Computed properties of La5YNi4Au4 (P-1)

This crystal was modelled from La3Ni2Au2 (C2/m; itself a constructed crystal) by replacing 16.7% of the La by Y in an ordered pattern.

We optimised the atoms and lattice with plane-wave r2SCAN, keeping the symmetry. For comparison we relaxed it with the hybrid HSE06, PBEsol and the machine-learned potential MACE-MPA-0.

Computing times, on virtual CPUs of a shared AMD EPYC server
Method | k-points | One run
r2SCAN | 7×5×5 | 3.5 min on 2 CPUs
PBEsol | 7×5×5 | 2.3 min on 2 CPUs
r2SCAN (second run) | 7×5×5 | 1.7 min on 4 CPUs
HSE06 | 7×5×5 | 2.5 min on 16 CPUs
MACE-MPA-0 | n/a | under 1 s on 1 CPU
One run is the wall time to compute the 14-atom cell from scratch, at fixed geometry with those k-points, plus any analysis of its bands, orbitals and charges, which differs between methods.

The properties listed below are for a state with no moment on Ni. HSE06 tends to make a metal's bands too wide and its moments too large, so a GGA is often nearer to measurement. The density of states is a broadened average over interpolated bands, and can be 20% or more from the value at the Fermi level itself.

data_La5YNi4Au4
_symmetry_space_group_name_H-M 'P-1'
_symmetry_Int_Tables_number 2
_cell_length_a 5.904
_cell_length_b 7.898
_cell_length_c 8.164
_cell_angle_alpha 104.25
_cell_angle_beta 103.23
_cell_angle_gamma 109.05
loop_
_atom_site_label
_atom_site_fract_x
_atom_site_fract_y
_atom_site_fract_z
Ni1 0.4586 0.8831 0.0657
Ni2 0.4496 0.3767 0.0619
Y1 0 0 0
La1 0 0.5 0
La2 0.3084 0.2428 0.6671
La3 0.6946 0.2536 0.3328
Au1 0.2432 0.8999 0.3231
Au2 0.247 0.3857 0.3251

Property | r2SCAN | HSE06 | PBEsol | MACE-MPA-0
Formation energy (eV/atom) | −0.644 | −0.616 | −0.592 | −0.631
Volume per atom (Å³) | 23.45 | 23.57 | 22.54 | 23.93
Bulk modulus (GPa) | n/a | n/a | n/a | 63
Density of states within 0.4 eV of E_F (states/eV per atom) | 0.70 | 0.56 | 0.73 | n/a

It has no band gap in r2SCAN. It has none in HSE06 either.

At 0 K, MACE-MPA-0 finds no imaginary vibration in a supercell of 28 atoms. Its r2SCAN energy of mixing from La3Ni2Au2 and Y3Ni2Au2 in the C2/m structure is +9 meV/atom.